Relaxed point defects in LiNaSc2Hf4S12 (Cm)

Each is one defect in a periodic cell, named by the atoms that it adds and removes. Nearby atoms may have rearranged, and its site needn't be the most stable one. Unless it was free, the lattice is the bulk crystal's, which may come from another functional.

One S vacancy (Hf12Li3Na3S35Sc6), relaxed in r2SCAN:
59
Lattice="0 10.984 0 -9.5439 -16.476 -0.0126 -0.0287 0 13.1932" pbc="T T T"
Li -0.014 0 0.043
S -8.353 -10.984 1.6
S -5.431 -9.232 1.561
S -5.431 -1.752 1.561
S -8.557 -14.6 1.674
S -8.557 -7.368 1.674
S -5.196 -5.492 1.736
S -2.212 -3.689 1.737
S -2.098 0 1.676
S -2.212 3.689 1.737
Hf -4.415 -7.576 2.887
Hf -4.415 -3.408 2.887
Sc -0.866 5.492 2.869
Sc -7.462 -5.492 3.043
Hf -1.095 -1.813 3.142
Sc -4.275 0 3.102
Hf -1.095 1.813 3.142
Hf -7.485 -12.812 3.193
Hf -7.485 -9.156 3.193
S -6.326 -7.316 4.507
S -6.326 -3.668 4.507
S -3.251 -1.906 4.528
S -3.251 1.906 4.528
S -0.078 3.703 4.544
S -0.078 7.281 4.544
S -6.413 -10.984 4.581
S -0.049 0 4.569
Na -7.455 -5.492 6.642
Na -4.251 0 6.65
Na -0.74 5.492 6.716
S -3.126 5.492 8.633
S -9.553 -12.845 8.67
S -9.553 -9.123 8.67
S -6.393 -7.343 8.656
S -9.513 -5.492 8.668
S -6.393 -3.641 8.656
S -3.202 -1.849 8.66
S -6.341 0 8.655
S -3.202 1.849 8.66
Sc -8.492 -10.984 10.107
Hf -8.488 -7.315 10.117
Sc -5.303 -5.492 10.073
Hf -8.488 -3.669 10.117
Hf -5.306 -1.838 10.082
Sc -2.131 0 10.111
Hf -5.306 1.838 10.082
Hf -2.124 3.658 10.095
Hf -2.124 7.326 10.095
S -7.404 -9.138 11.53
S -4.229 -3.653 11.522
S -7.404 -1.846 11.53
S -4.306 0 11.534
S -1.052 1.846 11.543
S -4.229 3.653 11.522
S -1.052 9.138 11.543
S -7.462 -5.492 11.552
S -1.123 5.492 11.551
Li -6.44 -10.984 13.02
Li -3.217 -5.492 13.154
